Relaxed structures: R-3m Ba3Nb2O8(0001) on P63/mmc WSe2(0001)

1 cell of Ba3Nb2O8(0001) on 3 of WSe2(0001), with [11-20] along [1-100]; the film is strained by −4.9% and −4.9% in the plane and +3.8% along its normal. The learned potential PET-MAD placed the film on the substrate, for up to three pairs of terminations. DFT then relaxed up to 6 Å on each side of the interface, with the rest of the substrate held and the rest of the film rigid, and the same atoms of each slab alone.

The interface (9 Ba, 6 Nb, 24 O, 24 Se and 12 W atoms), relaxed in r2SCAN+rVV10:
75
Lattice="0 5.7146 0 -4.949 -2.8573 0 0 0 60.48" pbc="T T F"
Se -4.942 0.946 6.996
Se -1.643 0.946 6.996
Se -3.293 3.803 6.996
W -4.945 -0.959 8.66
W -3.296 1.898 8.66
W -1.646 4.755 8.66
Se -4.945 0.945 10.32
Se -1.646 0.945 10.32
Se -3.295 3.802 10.32
Se -1.65 -0.952 13.636
Se -3.299 1.905 13.636
Se 0 1.905 13.636
W -3.299 -1.905 15.303
W -1.65 0.952 15.303
W 0 3.81 15.303
Se -1.65 -0.952 16.969
Se -3.299 1.905 16.969
Se 0 1.905 16.969
Se -3.299 -1.905 20.178
Se -1.65 0.952 20.178
Se 0 3.81 20.178
W -1.65 -0.952 21.844
W -3.299 1.905 21.844
W 0 1.905 21.844
Se -3.299 -1.905 23.51
Se -1.65 0.952 23.51
Se 0 3.81 23.51
Se -3.312 0.013 26.79
Se -0.014 0.013 26.789
Se -1.663 2.871 26.789
W -1.663 -0.94 28.454
W -3.312 1.919 28.452
W -0.014 1.918 28.452
Se -3.322 0.019 30.117
Se -0.004 0.018 30.118
Se -1.663 2.86 30.119
Ba -1.673 -0.921 33.128
O -1.697 1.718 33.649
O -3.942 -2.254 33.659
O -4.332 0.653 33.693
Nb -0.029 1.936 34.367
O -1.71 -0.934 35.606
Ba -3.311 1.953 35.869
O -0.066 1.899 36.236
Nb -1.679 -0.915 37.471
O -2.518 0.557 38.16
O -4.931 1.932 38.157
O -2.533 3.336 38.161
Ba -0.029 1.944 38.842
Ba -3.328 1.942 40.369
O -3.372 -0.907 41.049
O -0.823 0.548 41.05
O -0.838 3.327 41.05
Nb -1.678 -0.915 41.745
O -3.333 1.942 42.993
Ba -0.029 1.944 43.298
O -1.679 -0.916 43.605
Nb -3.328 1.942 44.852
O -4.168 -2.3 45.548
O -4.183 0.479 45.548
O -1.632 1.932 45.544
Ba -1.678 -0.914 46.229
Ba -0.029 1.942 47.756
O -2.488 0.47 48.437
O -2.473 3.405 48.437
O -0.073 4.808 48.436
Nb -3.327 1.941 49.129
O -0.088 1.937 50.333
Ba -1.658 -0.91 50.719
O -3.359 1.928 50.998
Nb -0.032 1.943 52.198
O -3.297 -1.206 52.854
O -1.106 0.639 52.901
O -0.614 3.531 52.898
Ba -3.33 1.945 53.5

The strained slab of R-3m Ba3Nb2O8(0001) alone (9 Ba, 6 Nb and 24 O atoms), relaxed in r2SCAN+rVV10:
39
Lattice="0 5.7146 0 -4.949 -2.8573 0 0 0 33.6" pbc="T T F"
Ba -1.678 -0.917 6.617
O -3.917 -2.229 7.178
O -4.373 0.667 7.203
O -1.699 1.681 7.177
Nb -0.032 1.939 7.887
O -1.699 -0.928 9.102
Ba -3.322 1.952 9.385
O -0.05 1.911 9.754
Nb -1.682 -0.913 10.972
O -2.521 0.559 11.663
O -4.934 1.933 11.659
O -2.536 3.338 11.664
Ba -0.032 1.945 12.345
Ba -3.331 1.944 13.871
O -3.375 -0.905 14.552
O -0.826 0.55 14.552
O -0.841 3.329 14.552
Nb -1.681 -0.914 15.248
O -3.336 1.944 16.495
Ba -0.032 1.945 16.801
O -1.682 -0.915 17.108
Nb -3.331 1.944 18.355
O -1.635 1.933 19.046
O -4.171 -2.298 19.05
O -4.186 0.481 19.051
Ba -1.681 -0.912 19.732
Ba -0.031 1.944 21.259
O -2.491 0.471 21.939
O -2.476 3.407 21.939
O -0.076 4.809 21.939
Nb -3.33 1.943 22.631
O -0.091 1.939 23.836
Ba -1.661 -0.909 24.222
O -3.362 1.929 24.5
Nb -0.035 1.945 25.7
O -3.3 -1.204 26.357
O -1.109 0.64 26.403
O -0.617 3.533 26.4
Ba -3.333 1.947 27.002
